Relaxed structures from a DFT study of Ga on Si's site at the intrinsic stacking fault on (111) in Si (Fd-3m)

They can include metastable forms, forms that only their symmetry keeps from distorting, and reference structures, such as a clean host or a free molecule. Many lattices were held, and may come from another functional. Learned potentials proposed many of the starting structures, and made any amorphous part.

A periodic cell with the fault and a point defect at one site (1 Ga and 191 Si atoms), relaxed in r2SCAN:
192
Lattice="11.54 -6.6626 0 0 13.3252 0 0 0 25.1684" pbc="T T T"
Si 5.766 -3.329 2.328
Si 9.616 -3.331 2.331
Si 0 0 2.332
Si 3.847 0 2.331
Si 7.693 0 2.335
Si 1.923 3.332 2.331
Si 5.773 3.334 2.329
Si 9.616 3.331 2.331
Si 0 6.658 2.33
Si 3.846 6.663 2.335
Si 7.693 6.663 2.331
Si 1.923 9.994 2.331
Si 7.688 -4.439 3.109
Si 1.924 -1.111 3.116
Si 5.769 -1.11 3.119
Si 9.616 -1.111 3.119
Si 0 2.222 3.116
Si 3.851 2.224 3.109
Si 7.694 2.221 3.119
Si 1.923 5.551 3.119
Si 5.771 5.553 3.119
Si 9.616 5.552 3.117
Si 0 8.879 3.11
Si 3.845 8.884 3.118
Si 7.689 -4.439 5.461
Si 1.923 -1.11 5.47
Si 5.769 -1.11 5.474
Si 9.617 -1.112 5.475
Si 0.001 2.22 5.47
Si 3.853 2.224 5.46
Si 7.694 2.221 5.475
Si 1.923 5.55 5.475
Si 5.772 5.552 5.474
Si 9.618 5.552 5.47
Si 0 8.877 5.461
Si 3.846 8.884 5.474
Si 9.608 -5.547 6.245
Si 1.934 1.116 6.245
Si 0.001 11.093 6.245
Si 3.845 -2.22 6.261
Si 7.692 -2.222 6.258
Si 5.77 1.112 6.258
Si 9.618 1.11 6.258
Si 0 4.439 6.262
Si 3.848 4.441 6.258
Si 7.696 4.443 6.261
Si 1.922 7.772 6.258
Si 5.77 7.774 6.258
Si 9.624 -5.558 8.59
Si 3.844 -2.219 8.616
Si 7.697 -2.225 8.612
Si 1.918 1.106 8.589
Si 5.767 1.109 8.612
Si 9.619 1.114 8.612
Si 0.001 4.436 8.616
Si 3.844 4.438 8.612
Si 7.698 4.443 8.615
Si 1.923 7.776 8.612
Si 5.775 7.771 8.612
Si 0.001 11.111 8.59
Si 5.769 -3.331 9.404
Si 9.618 -3.342 9.406
Si 0.001 -0.001 9.37
Si 3.84 0.004 9.407
Si 7.694 -0.001 9.4
Si 1.924 3.321 9.408
Si 5.772 3.332 9.404
Si 9.626 3.335 9.407
Si 0.001 6.66 9.404
Si 3.848 6.662 9.401
Si 7.702 6.666 9.407
Si 1.917 9.998 9.407
Si 5.765 -3.329 11.773
Si 9.604 -3.335 11.778
Ga 0.001 -0.001 11.753
Si 3.854 0.012 11.778
Si 7.695 -0.002 11.769
Si 1.939 3.328 11.78
Si 5.777 3.333 11.774
Si 9.628 3.319 11.778
Si 0.001 6.656 11.774
Si 3.849 6.661 11.769
Si 7.69 6.675 11.778
Si 1.915 9.981 11.779
Si 9.597 -5.541 12.582
Si 3.838 -2.217 12.566
Si 7.689 -2.215 12.567
Si 1.946 1.121 12.582
Si 5.782 1.111 12.567
Si 9.614 1.1 12.567
Si 0.001 4.431 12.566
Si 3.855 4.449 12.567
Si 7.705 4.446 12.566
Si 1.929 7.762 12.567
Si 5.762 7.774 12.567
Si 0.002 11.079 12.582
Si 9.608 -5.548 14.936
Si 3.845 -2.22 14.936
Si 7.695 -2.221 14.936
Si 1.936 1.117 14.936
Si 5.772 1.111 14.936
Si 9.617 1.109 14.936
Si 0.002 4.438 14.936
Si 3.848 4.441 14.936
Si 7.698 4.443 14.936
Si 1.924 7.772 14.936
Si 5.771 7.772 14.936
Si 0.001 11.091 14.937
Si 5.77 -3.331 15.728
Si 9.617 -3.333 15.735
Si 0.003 -0.001 15.716
Si 3.849 0 15.735
Si 7.694 -0.001 15.73
Si 1.925 3.331 15.737
Si 5.773 3.333 15.728
Si 9.619 3.329 15.736
Si 0.001 6.66 15.728
Si 3.848 6.662 15.73
Si 7.694 6.663 15.735
Si 1.924 9.992 15.736
Si 5.771 -3.331 18.082
Si 9.618 -3.328 18.085
Si 0.001 0 18.07
Si 3.85 -0.002 18.086
Si 7.694 0 18.083
Si 1.924 3.335 18.087
Si 5.77 3.331 18.082
Si 9.614 3.329 18.086
Si 0.001 6.663 18.082
Si 3.847 6.663 18.083
Si 7.691 6.661 18.085
Si 1.927 9.992 18.086
Si 7.694 -4.442 18.867
Si 1.922 -1.109 18.866
Si 5.772 -1.111 18.87
Si 9.618 -1.109 18.871
Si 0.001 2.218 18.865
Si 3.847 2.221 18.868
Si 7.692 2.22 18.871
Si 1.924 5.554 18.871
Si 5.769 5.551 18.87
Si 9.619 5.553 18.865
Si 0.001 8.883 18.868
Si 3.849 8.883 18.871
Si 7.692 -4.441 21.222
Si 1.922 -1.11 21.22
Si 5.771 -1.111 21.224
Si 9.616 -1.109 21.224
Si -0.001 2.22 21.22
Si 3.846 2.221 21.223
Si 7.692 2.22 21.225
Si 1.923 5.554 21.225
Si 5.768 5.552 21.224
Si 9.617 5.553 21.219
Si 0 8.883 21.223
Si 3.847 8.883 21.224
Si 9.616 -5.552 22.006
Si 3.845 -2.22 22.005
Si 7.694 -2.221 22.008
Si 1.922 1.11 22.006
Si 5.769 1.11 22.009
Si 9.616 1.111 22.009
Si 0 4.441 22.006
Si 3.846 4.442 22.009
Si 7.694 4.442 22.005
Si 1.923 7.774 22.009
Si 5.77 7.773 22.008
Si -0.001 11.105 22.006
Si 9.616 -5.552 24.361
Si 3.845 -2.22 24.359
Si 7.692 -2.22 24.363
Si 1.922 1.111 24.361
Si 5.77 1.111 24.363
Si 9.616 1.111 24.363
Si -0.001 4.441 24.359
Si 3.846 4.442 24.363
Si 7.694 4.443 24.359
Si 1.923 7.773 24.363
Si 5.769 7.773 24.362
Si -0.001 11.105 24.361
Si 11.539 -6.662 25.146
Si 5.767 -3.33 25.143
Si 9.616 -3.331 25.145
Si 3.846 0 25.145
Si 7.693 0 25.148
Si 1.922 3.331 25.145
Si 5.772 3.333 25.144
Si 9.616 3.332 25.146
Si -0.001 6.66 25.144
Si 3.846 6.663 25.148
Si 7.693 6.663 25.145
Si 1.922 9.994 25.145

A periodic cell with the fault and a point defect at one site (1 Ga and 191 Si atoms), relaxed in r2SCAN:
192
Lattice="11.54 -6.6626 0 0 13.3252 0 0 0 25.1684" pbc="T T T"
Si 5.765 -3.329 2.326
Si 9.617 -3.333 2.332
Si 0 0 2.336
Si 3.846 0 2.332
Si 7.693 0 2.334
Si 1.923 3.33 2.332
Si 5.775 3.334 2.326
Si 9.617 3.332 2.332
Si 0 6.656 2.326
Si 3.847 6.662 2.334
Si 7.695 6.662 2.332
Si 1.923 9.994 2.332
Si 7.687 -4.439 3.107
Si 1.923 -1.111 3.123
Si 5.769 -1.11 3.118
Si 9.617 -1.112 3.119
Si 0 2.22 3.123
Si 3.853 2.224 3.107
Si 7.695 2.221 3.118
Si 1.923 5.55 3.119
Si 5.772 5.553 3.118
Si 9.617 5.552 3.124
Si 0 8.876 3.107
Si 3.846 8.884 3.118
Si 7.689 -4.44 5.457
Si 1.919 -1.108 5.478
Si 5.769 -1.11 5.474
Si 9.618 -1.113 5.474
Si 0.002 2.214 5.478
Si 3.853 2.223 5.457
Si 7.696 2.222 5.474
Si 1.923 5.549 5.474
Si 5.773 5.552 5.474
Si 9.623 5.555 5.479
Si 0.001 8.877 5.456
Si 3.846 8.884 5.473
Si 9.602 -5.543 6.258
Si 3.844 -2.219 6.262
Si 7.692 -2.223 6.258
Si 1.94 1.119 6.259
Si 5.771 1.112 6.258
Si 9.619 1.109 6.258
Si 0.001 4.437 6.262
Si 3.849 4.44 6.258
Si 7.698 4.443 6.261
Si 1.922 7.771 6.257
Si 5.77 7.775 6.257
Si 0.001 11.086 6.258
Si 9.598 -5.542 8.597
Si 3.839 -2.216 8.616
Si 7.688 -2.214 8.612
Si 1.944 1.121 8.598
Si 5.78 1.113 8.612
Si 9.615 1.101 8.612
Si 0.001 4.431 8.616
Si 3.854 4.448 8.612
Si 7.704 4.446 8.615
Si 1.927 7.763 8.611
Si 5.763 7.775 8.611
Si 0.002 11.081 8.597
Si 5.766 -3.329 9.401
Si 9.603 -3.335 9.395
Ga 0.001 -0.001 9.407
Si 3.853 0.014 9.396
Si 7.695 0 9.402
Si 1.939 3.328 9.397
Si 5.776 3.335 9.401
Si 9.628 3.32 9.396
Si 0.001 6.656 9.401
Si 3.848 6.662 9.402
Si 7.689 6.676 9.397
Si 1.915 9.982 9.396
Si 5.77 -3.331 11.771
Si 9.619 -3.341 11.766
Si 0.001 0 11.792
Si 3.839 0.004 11.767
Si 7.694 0 11.77
Si 1.924 3.321 11.768
Si 5.772 3.332 11.771
Si 9.626 3.336 11.767
Si 0.001 6.661 11.771
Si 3.848 6.663 11.771
Si 7.703 6.667 11.768
Si 1.916 9.999 11.767
Si 9.626 -5.558 12.587
Si 3.844 -2.219 12.564
Si 7.698 -2.224 12.566
Si 1.916 1.105 12.588
Si 5.767 1.108 12.565
Si 9.618 1.115 12.566
Si 0.001 4.438 12.564
Si 3.844 4.439 12.566
Si 7.698 4.443 12.564
Si 1.924 7.777 12.566
Si 5.775 7.771 12.566
Si 0.001 11.114 12.587
Si 9.61 -5.548 14.949
Si 3.846 -2.22 14.935
Si 7.694 -2.22 14.936
Si 1.932 1.115 14.949
Si 5.77 1.111 14.936
Si 9.617 1.111 14.936
Si 0.001 4.44 14.936
Si 3.847 4.442 14.936
Si 7.696 4.443 14.936
Si 1.924 7.773 14.936
Si 5.771 7.774 14.937
Si 0.001 11.095 14.949
Si 5.77 -3.33 15.727
Si 9.616 -3.328 15.735
Si 0.001 0 15.727
Si 3.85 -0.001 15.735
Si 7.694 0.001 15.728
Si 1.924 3.334 15.736
Si 5.772 3.333 15.727
Si 9.615 3.33 15.735
Si 0 6.661 15.728
Si 3.847 6.663 15.728
Si 7.691 6.662 15.735
Si 1.926 9.992 15.735
Si 5.77 -3.331 18.081
Si 9.617 -3.328 18.086
Si 0 0 18.079
Si 3.849 -0.001 18.086
Si 7.693 0 18.081
Si 1.923 3.334 18.086
Si 5.77 3.332 18.081
Si 9.614 3.33 18.086
Si 0 6.663 18.081
Si 3.846 6.663 18.081
Si 7.691 6.662 18.086
Si 1.926 9.993 18.086
Si 7.693 -4.441 18.867
Si 1.923 -1.11 18.867
Si 5.772 -1.111 18.87
Si 9.617 -1.108 18.87
Si 0 2.22 18.867
Si 3.847 2.221 18.868
Si 7.692 2.22 18.869
Si 1.923 5.554 18.87
Si 5.768 5.552 18.869
Si 9.617 5.553 18.866
Si 0 8.883 18.868
Si 3.849 8.883 18.869
Si 7.693 -4.442 21.222
Si 1.922 -1.11 21.221
Si 5.771 -1.111 21.223
Si 9.616 -1.109 21.223
Si -0.001 2.22 21.221
Si 3.846 2.221 21.223
Si 7.692 2.22 21.223
Si 1.923 5.554 21.224
Si 5.768 5.552 21.223
Si 9.617 5.553 21.22
Si 0 8.884 21.222
Si 3.847 8.883 21.223
Si 9.616 -5.552 22.007
Si 3.845 -2.22 22.005
Si 7.694 -2.221 22.008
Si 1.922 1.11 22.007
Si 5.769 1.11 22.009
Si 9.616 1.111 22.008
Si -0.001 4.441 22.005
Si 3.845 4.442 22.008
Si 7.694 4.442 22.004
Si 1.923 7.774 22.009
Si 5.77 7.772 22.008
Si -0.001 11.105 22.007
Si 9.617 -5.553 24.361
Si 3.845 -2.22 24.358
Si 7.693 -2.221 24.362
Si 1.922 1.11 24.362
Si 5.769 1.11 24.363
Si 9.616 1.111 24.363
Si -0.001 4.44 24.358
Si 3.846 4.442 24.362
Si 7.695 4.442 24.358
Si 1.923 7.773 24.363
Si 5.77 7.772 24.362
Si 0 11.105 24.361
Si 5.767 -3.33 25.142
Si 9.617 -3.332 25.146
Si -0.001 0 25.149
Si 3.845 -0.001 25.146
Si 7.693 0 25.148
Si 1.922 3.331 25.146
Si 5.772 3.333 25.142
Si 9.616 3.332 25.146
Si 0 6.659 25.142
Si 3.846 6.662 25.148
Si 7.693 6.662 25.146
Si 1.923 9.995 25.146

A periodic cell with the fault and a point defect at one site (1 Ga and 191 Si atoms), relaxed in r2SCAN:
192
Lattice="11.54 -6.6626 0 0 13.3252 0 0 0 25.1684" pbc="T T T"
Si 5.77 -3.331 2.334
Si 9.612 -3.328 2.321
Si 0.001 0 2.332
Si 3.846 0 2.332
Si 7.693 0 2.334
Si 1.924 3.331 2.332
Si 5.775 3.334 2.321
Si 9.617 3.332 2.334
Si 0 6.662 2.334
Si 3.847 6.662 2.334
Si 7.694 6.662 2.334
Si 1.924 9.988 2.321
Si 7.694 -4.441 3.118
Si 11.53 -4.436 3.107
Si 5.769 -1.11 3.121
Si 9.616 -1.111 3.118
Si 3.857 2.227 3.107
Si 7.693 2.222 3.118
Si 1.923 5.551 3.121
Si 5.771 5.551 3.118
Si 9.618 5.552 3.121
Si 0.001 8.883 3.118
Si 3.846 8.883 3.118
Si 1.923 12.203 3.107
Si 7.698 -4.444 5.474
Si 1.924 -1.102 5.453
Si 5.769 -1.109 5.477
Si 9.621 -1.113 5.474
Si 0.008 2.217 5.454
Si 3.841 2.218 5.453
Si 7.689 2.219 5.474
Si 5.766 5.549 5.474
Si 1.924 5.551 5.477
Si 9.619 5.553 5.477
Si 0.001 8.889 5.474
Si 3.847 8.89 5.474
Si 1.924 1.111 6.228
Si 9.625 -5.55 6.262
Si 3.842 -2.214 6.263
Si 7.695 -2.221 6.259
Si 5.762 1.113 6.263
Si 9.617 1.111 6.255
Si 0.003 4.434 6.263
Si 3.845 4.434 6.263
Si 7.693 4.441 6.259
Si 1.924 7.775 6.259
Si 5.77 7.773 6.255
Si 0.007 11.111 6.262
Si 3.86 -2.217 8.619
Si 7.699 -2.223 8.613
Ga 1.924 1.112 8.597
Si 5.775 1.099 8.619
Si 9.617 1.111 8.608
Si 7.689 4.44 8.613
Si 11.528 4.445 8.618
Si 0.01 4.452 8.619
Si 3.839 4.453 8.618
Si 1.924 7.779 8.613
Si 5.771 7.774 8.608
Si 9.613 7.761 8.618
Si 9.625 -3.335 9.401
Si 3.867 -0.011 9.416
Si 7.704 0 9.4
Si 11.537 0.009 9.4
Si 5.763 3.328 9.401
Si 9.612 3.324 9.4
Si 1.924 3.356 9.417
Si 3.852 6.672 9.4
Si 7.685 6.662 9.401
Si 11.52 6.652 9.416
Si 1.924 10.004 9.401
Si 5.776 9.987 9.4
Si 5.77 -3.331 11.77
Si 9.62 -3.332 11.771
Si 3.858 -0.005 11.77
Si 7.694 0.001 11.77
Si 1.923 3.345 11.771
Si 5.768 3.331 11.771
Si 9.618 3.332 11.77
Si 0 6.663 11.769
Si 3.848 6.664 11.77
Si 7.694 6.664 11.77
Si 11.53 6.657 11.771
Si 1.924 9.998 11.771
Si 9.616 -5.552 12.575
Si 3.848 -2.22 12.575
Si 7.695 -2.221 12.567
Si 1.924 1.111 12.556
Si 5.772 1.111 12.575
Si 9.617 1.111 12.568
Si 0 4.444 12.576
Si 3.847 4.444 12.575
Si 7.693 4.442 12.568
Si 1.924 7.775 12.567
Si 5.771 7.774 12.568
Si 0 11.105 12.576
Si 9.615 -5.55 14.942
Si 7.693 -2.22 14.937
Si 11.537 -2.22 14.942
Si 1.924 1.111 14.926
Si 5.772 1.113 14.942
Si 9.617 1.111 14.938
Si 3.849 4.443 14.942
Si 7.695 4.443 14.938
Si 1.923 7.773 14.937
Si 5.77 7.774 14.938
Si 0.001 11.102 14.942
Si 3.846 11.102 14.942
Si 5.771 -3.331 15.731
Si 9.615 -3.33 15.734
Si 0.002 0.001 15.727
Si 3.845 0.002 15.727
Si 7.694 0.001 15.731
Si 1.924 3.33 15.727
Si 5.772 3.333 15.734
Si 9.617 3.331 15.731
Si 0 6.664 15.731
Si 3.847 6.664 15.731
Si 7.693 6.663 15.731
Si 1.924 9.992 15.734
Si 5.771 -3.331 18.083
Si 9.616 -3.331 18.085
Si 0.001 0 18.079
Si 3.846 0.001 18.079
Si 7.694 0 18.083
Si 1.923 3.33 18.08
Si 5.77 3.332 18.085
Si 9.616 3.331 18.083
Si 0 6.663 18.083
Si 3.847 6.663 18.083
Si 7.693 6.662 18.083
Si 1.923 9.993 18.085
Si 7.693 -4.442 18.869
Si 1.923 -1.11 18.867
Si 5.769 -1.11 18.865
Si 9.617 -1.11 18.869
Si 0 2.22 18.867
Si 3.846 2.221 18.867
Si 7.693 2.22 18.869
Si 1.923 5.551 18.865
Si 5.77 5.553 18.869
Si 9.618 5.553 18.865
Si -0.001 8.883 18.869
Si 3.847 8.884 18.869
Si 7.693 -4.443 21.223
Si 1.923 -1.111 21.222
Si 5.769 -1.11 21.219
Si 9.617 -1.111 21.223
Si 0 2.22 21.222
Si 3.846 2.22 21.222
Si 7.693 2.22 21.223
Si 1.923 5.55 21.219
Si 5.77 5.552 21.223
Si 9.617 5.552 21.219
Si -0.001 8.883 21.223
Si 3.847 8.883 21.223
Si 9.616 -5.553 22.006
Si 3.847 -2.221 22.006
Si 7.691 -2.22 22.004
Si 1.923 1.11 22.008
Si 5.77 1.11 22.006
Si 9.617 1.11 22.009
Si 0 4.441 22.006
Si 3.846 4.441 22.006
Si 7.695 4.442 22.004
Si 1.923 7.77 22.004
Si 5.77 7.773 22.009
Si -0.001 11.104 22.006
Si 9.616 -5.553 24.36
Si 3.847 -2.222 24.36
Si 7.69 -2.22 24.357
Si 1.923 1.11 24.363
Si 5.77 1.11 24.361
Si 9.617 1.11 24.363
Si 0 4.442 24.36
Si 3.847 4.442 24.36
Si 7.696 4.443 24.357
Si 1.923 7.769 24.357
Si 5.77 7.772 24.363
Si 0 11.104 24.36
Si 5.77 -3.332 25.147
Si 9.613 -3.33 25.139
Si 3.847 -0.001 25.147
Si 7.693 -0.001 25.147
Si 1.923 3.332 25.146
Si 5.774 3.333 25.138
Si 9.617 3.331 25.147
Si 0 6.662 25.147
Si 3.846 6.662 25.147
Si 7.694 6.662 25.147
Si 1.923 9.989 25.138
Si -0.001 13.324 25.147

A periodic cell with the fault and a point defect at one site (1 Ga and 191 Si atoms), relaxed in r2SCAN:
192
Lattice="11.54 -6.6626 0 0 13.3252 0 0 0 25.1684" pbc="T T T"
Si 5.769 -3.33 2.334
Si 9.612 -3.328 2.317
Si 0.005 0.004 2.339
Si 3.841 0.004 2.34
Si 7.691 0.001 2.335
Si 1.923 3.326 2.339
Si 5.775 3.335 2.317
Si 9.618 3.333 2.335
Si 0 6.661 2.335
Si 3.846 6.662 2.335
Si 7.695 6.664 2.335
Si 1.923 9.988 2.317
Si 7.694 -4.439 3.119
Si 11.524 -4.432 3.119
Si 5.766 -1.108 3.122
Si 9.615 -1.111 3.119
Si 3.863 2.231 3.119
Si 7.693 2.224 3.119
Si 1.923 5.549 3.122
Si 5.772 5.552 3.119
Si 9.62 5.555 3.123
Si 0.002 8.883 3.119
Si 3.845 8.883 3.119
Si 1.923 12.196 3.119
Si 11.521 -4.43 5.46
Si 5.762 -1.105 5.477
Si 9.611 -1.103 5.475
Si 3.867 2.233 5.46
Si 7.702 2.223 5.475
Si 11.537 2.213 5.475
Si 1.923 5.544 5.478
Si 5.776 5.559 5.475
Si 9.624 5.557 5.478
Si 3.85 8.876 5.475
Si 7.685 8.885 5.475
Si 1.924 12.193 5.46
Si 9.613 -5.538 6.25
Si 7.689 -2.218 6.257
Si 11.526 -2.223 6.25
Ga 1.924 1.111 6.255
Si 5.775 1.124 6.251
Si 9.617 1.111 6.257
Si 3.861 4.439 6.25
Si 7.698 4.445 6.257
Si 1.924 7.768 6.257
Si 5.77 7.773 6.257
Si 0.01 11.095 6.25
Si 3.838 11.095 6.251
Si 9.625 -5.554 8.607
Si 3.844 -2.212 8.607
Si 7.693 -2.22 8.611
Si 1.923 1.111 8.627
Si 5.762 1.109 8.607
Si 9.617 1.111 8.61
Si 0.007 4.436 8.607
Si 3.841 4.436 8.607
Si 7.695 4.443 8.611
Si 1.924 7.773 8.611
Si 5.771 7.774 8.61
Si 0.003 11.113 8.606
Si 5.765 -3.329 9.399
Si 9.619 -3.332 9.399
Si 0.01 0.006 9.418
Si 3.837 0.006 9.418
Si 7.689 0.003 9.399
Si 1.924 3.321 9.418
Si 5.769 3.331 9.4
Si 9.622 3.334 9.399
Si 0 6.658 9.399
Si 3.847 6.658 9.399
Si 7.698 6.666 9.4
Si 1.923 9.997 9.4
Si 5.77 -3.331 11.77
Si 9.618 -3.332 11.77
Si 3.854 -0.004 11.781
Si 7.693 0 11.77
Si 1.924 3.34 11.781
Si 5.769 3.331 11.771
Si 9.617 3.332 11.77
Si 0 6.662 11.77
Si 3.847 6.663 11.77
Si 7.694 6.663 11.77
Si 11.533 6.658 11.781
Si 1.924 9.995 11.771
Si 9.615 -5.551 12.574
Si 7.695 -2.221 12.566
Si 11.539 -2.219 12.574
Si 1.924 1.111 12.565
Si 5.773 1.112 12.573
Si 9.617 1.11 12.566
Si 3.849 4.444 12.574
Si 7.693 4.442 12.567
Si 1.923 7.774 12.566
Si 5.771 7.774 12.566
Si 0 11.102 12.574
Si 3.848 11.102 12.573
Si 9.615 -5.55 14.941
Si 7.693 -2.22 14.937
Si 11.538 -2.22 14.941
Si 1.923 1.111 14.934
Si 5.772 1.113 14.941
Si 9.617 1.111 14.936
Si 3.849 4.443 14.941
Si 7.694 4.442 14.937
Si 1.924 7.773 14.937
Si 5.77 7.774 14.936
Si 0.001 11.102 14.941
Si 3.847 11.102 14.941
Si 5.771 -3.332 15.73
Si 9.615 -3.33 15.733
Si 0.001 0 15.728
Si 3.846 0.001 15.727
Si 7.694 0 15.73
Si 1.924 3.331 15.728
Si 5.772 3.333 15.733
Si 9.616 3.331 15.73
Si 0 6.664 15.73
Si 3.847 6.664 15.73
Si 7.693 6.663 15.73
Si 1.924 9.992 15.733
Si 5.771 -3.331 18.082
Si 9.616 -3.331 18.084
Si 0.001 0.001 18.08
Si 3.846 0.001 18.079
Si 7.694 0 18.082
Si 1.923 3.331 18.08
Si 5.77 3.332 18.084
Si 9.616 3.331 18.082
Si 0 6.664 18.082
Si 3.847 6.664 18.082
Si 7.693 6.663 18.082
Si 1.923 9.994 18.084
Si 7.693 -4.442 18.869
Si 1.923 -1.11 18.867
Si 5.769 -1.109 18.864
Si 9.617 -1.11 18.869
Si 0 2.221 18.868
Si 3.846 2.221 18.867
Si 7.693 2.221 18.869
Si 1.923 5.552 18.865
Si 5.769 5.553 18.869
Si 9.617 5.553 18.865
Si -0.001 8.884 18.869
Si 3.848 8.884 18.869
Si 7.693 -4.442 21.222
Si 1.923 -1.109 21.222
Si 5.769 -1.109 21.217
Si 9.617 -1.11 21.223
Si 0 2.221 21.222
Si 3.846 2.221 21.221
Si 7.693 2.221 21.222
Si 1.923 5.551 21.217
Si 5.769 5.553 21.222
Si 9.618 5.553 21.218
Si -0.001 8.884 21.223
Si 3.847 8.884 21.222
Si 9.617 -5.553 22.007
Si 3.847 -2.219 22.007
Si 7.691 -2.219 22.003
Si 1.923 1.111 22.01
Si 5.769 1.11 22.007
Si 9.617 1.111 22.009
Si 0.001 4.442 22.007
Si 3.846 4.442 22.007
Si 7.696 4.444 22.003
Si 1.923 7.771 22.003
Si 5.77 7.773 22.009
Si 0 11.106 22.007
Si 9.617 -5.552 24.361
Si 3.846 -2.219 24.361
Si 7.689 -2.218 24.355
Si 1.923 1.111 24.365
Si 5.769 1.11 24.361
Si 9.617 1.111 24.364
Si 0.001 4.441 24.361
Si 3.846 4.441 24.361
Si 7.698 4.445 24.355
Si 1.923 7.768 24.355
Si 5.77 7.773 24.364
Si 0 11.106 24.361
Si 5.769 -3.33 25.148
Si 9.61 -3.327 25.137
Si 7.692 0.001 25.148
Si 5.776 3.335 25.136
Si 9.618 3.333 25.148
Si 0 6.662 25.148
Si 3.846 6.661 25.148
Si 7.694 6.663 25.148
Si 1.923 9.987 25.136
Si 0 0.001 25.153
Si 3.846 0.001 25.153
Si 1.924 3.332 25.153
